Relaxed structures from a DFT study of the reaction SiCl4(g) + H* → SiCl3* + HCl(g) (exchange with a surface group; the two bonds swap partners) at a surface Ge atom on H-covered Ge(111)

They can include metastable forms and reference structures, such as a clean host or a free molecule. Learned potentials proposed many of the starting structures, and made any amorphous part.

A slab (Cl4Ge72H18Si), relaxed in r2SCAN+rVV10 with the first 27 atoms held:
95
Lattice="12.0007 0 0 -6.0004 10.3929 0 0 0 32.5" pbc="T T F"
H 0 0 6
H 4 0 6
H 8.001 0 6
H -2 3.464 6
H 2 3.464 6
H 6 3.464 6
H -4 6.929 6
H 0 6.929 6
H 4 6.929 6
Ge 0 0 7.54
Ge 4 0 7.54
Ge 8.001 0 7.54
Ge -2 3.464 7.54
Ge 2 3.464 7.54
Ge 6 3.464 7.54
Ge -4 6.929 7.54
Ge 0 6.929 7.54
Ge 4 6.929 7.54
Ge 0 2.309 8.357
Ge 4 2.309 8.357
Ge 8.001 2.309 8.357
Ge -2 5.774 8.357
Ge 2 5.774 8.357
Ge 6 5.774 8.357
Ge -4 9.238 8.357
Ge 0 9.238 8.357
Ge 4 9.238 8.357
Ge 0.002 2.308 10.794
Ge 4.003 2.308 10.794
Ge 8.003 2.308 10.795
Ge -1.998 5.772 10.794
Ge 2.003 5.772 10.795
Ge 6.003 5.772 10.794
Ge -3.998 9.237 10.793
Ge 0.003 9.237 10.794
Ge 4.003 9.237 10.794
Ge 2.004 1.151 11.61
Ge 6.005 1.152 11.612
Ge 10.005 1.152 11.612
Ge 0.004 4.617 11.612
Ge 4.005 4.617 11.612
Ge 8.005 4.617 11.612
Ge -1.997 8.081 11.61
Ge 2.004 8.081 11.612
Ge 6.005 8.081 11.61
Ge 2.007 1.149 14.055
Ge 6.007 1.151 14.058
Ge 10.007 1.151 14.058
Ge 0.006 4.615 14.058
Ge 4.007 4.615 14.058
Ge 8.007 4.615 14.058
Ge -1.995 8.08 14.055
Ge 2.006 8.079 14.059
Ge 6.008 8.081 14.055
Ge -1.992 3.46 14.876
Ge 2.008 3.456 14.871
Ge 6.008 3.46 14.877
Ge -3.993 6.924 14.875
Ge 0.005 6.925 14.874
Ge 4.011 6.926 14.873
Ge -5.992 10.388 14.875
Ge -1.992 10.388 14.875
Ge 2.008 10.388 14.876
Ge -1.991 3.458 17.317
Ge 2.009 3.454 17.311
Ge 6.01 3.459 17.318
Ge -3.991 6.923 17.317
Ge 0.006 6.925 17.314
Ge 4.013 6.925 17.313
Ge -5.991 10.388 17.317
Ge -1.991 10.388 17.317
Ge 2.009 10.388 17.318
Ge 0.011 2.303 18.101
Ge 4.011 2.303 18.101
Ge 8.011 2.303 18.101
Ge -1.99 5.767 18.099
Ge 2.011 5.766 18.069
Ge 6.011 5.767 18.102
Ge -3.99 9.232 18.099
Ge 0.011 9.232 18.101
Ge 4.011 9.232 18.1
H 0.014 2.302 19.643
H 4.012 2.302 19.643
H 8.014 2.303 19.644
H -1.991 5.764 19.642
H 2.016 5.759 19.604
H 6.014 5.766 19.644
H -3.987 9.231 19.642
H 0.012 9.235 19.643
H 4.015 9.232 19.642
Cl 0.319 6.737 21.915
Cl 3.628 6.786 21.95
Cl 2.015 3.897 21.993
Si 1.98 5.821 22.621
Cl 1.958 5.864 24.642

A slab (Cl3Ge72H17Si), relaxed in r2SCAN+rVV10 with the first 27 atoms held:
93
Lattice="12.0007 0 0 -6.0004 10.3929 0 0 0 32.5" pbc="T T F"
H 0 0 6
H 4 0 6
H 8.001 0 6
H -2 3.464 6
H 2 3.464 6
H 6 3.464 6
H -4 6.929 6
H 0 6.929 6
H 4 6.929 6
Ge 0 0 7.54
Ge 4 0 7.54
Ge 8.001 0 7.54
Ge -2 3.464 7.54
Ge 2 3.464 7.54
Ge 6 3.464 7.54
Ge -4 6.929 7.54
Ge 0 6.929 7.54
Ge 4 6.929 7.54
Ge 0 2.309 8.357
Ge 4 2.309 8.357
Ge 8.001 2.309 8.357
Ge -2 5.774 8.357
Ge 2 5.774 8.357
Ge 6 5.774 8.357
Ge -4 9.238 8.357
Ge 0 9.238 8.357
Ge 4 9.238 8.357
Ge 0.003 2.309 10.794
Ge 4.003 2.31 10.794
Ge 8.003 2.308 10.792
Ge -1.996 5.771 10.794
Ge 2.003 5.772 10.794
Ge 6.001 5.771 10.794
Ge -3.997 9.236 10.798
Ge 0.004 9.236 10.794
Ge 4.001 9.235 10.794
Ge 2.005 1.156 11.61
Ge 6.005 1.152 11.606
Ge 10.004 1.152 11.606
Ge 0.007 4.618 11.616
Ge 4.002 4.618 11.617
Ge 8.005 4.617 11.607
Ge -1.992 8.079 11.61
Ge 2.005 8.078 11.617
Ge 6.001 8.079 11.61
Ge 6.007 1.151 14.049
Ge 10.007 1.151 14.049
Ge 8.007 4.615 14.049
Ge 2.007 1.156 14.056
Ge 0.009 4.616 14.066
Ge 4.005 4.617 14.066
Ge -1.989 8.077 14.055
Ge 2.007 8.077 14.066
Ge 6.003 8.078 14.056
Ge -1.993 3.459 14.865
Ge 2.009 3.461 14.895
Ge 6.01 3.459 14.867
Ge -3.993 6.925 14.861
Ge 0.009 6.922 14.894
Ge 4.007 6.923 14.895
Ge -5.991 10.389 14.861
Ge -1.993 10.387 14.861
Ge 2.008 10.39 14.866
Ge 2.011 3.445 17.347
Ge -1.993 3.456 17.301
Ge 6.015 3.457 17.304
Ge -3.991 6.926 17.296
Ge -0.002 6.93 17.348
Ge 4.022 6.929 17.349
Ge -5.988 10.388 17.296
Ge -1.992 10.386 17.296
Ge 2.01 10.391 17.303
Ge -0.004 2.294 18.1
Ge 4.029 2.291 18.099
Ge 8.013 2.302 18.092
Ge -2.007 5.759 18.097
Ge 2.011 5.768 18.126
Ge 6.03 5.759 18.101
Ge -3.989 9.232 18.086
Ge 0.009 9.251 18.1
Ge 4.013 9.252 18.098
H -0.042 2.264 19.637
H 4.073 2.256 19.636
H 8.017 2.302 19.633
H -2.053 5.736 19.634
H 6.079 5.739 19.639
H -3.986 9.231 19.628
H 0.006 9.299 19.638
H 4.022 9.303 19.635
Si 2.013 5.765 20.521
Cl 2.039 3.864 21.286
Cl 0.354 6.694 21.287
Cl 3.647 6.739 21.285
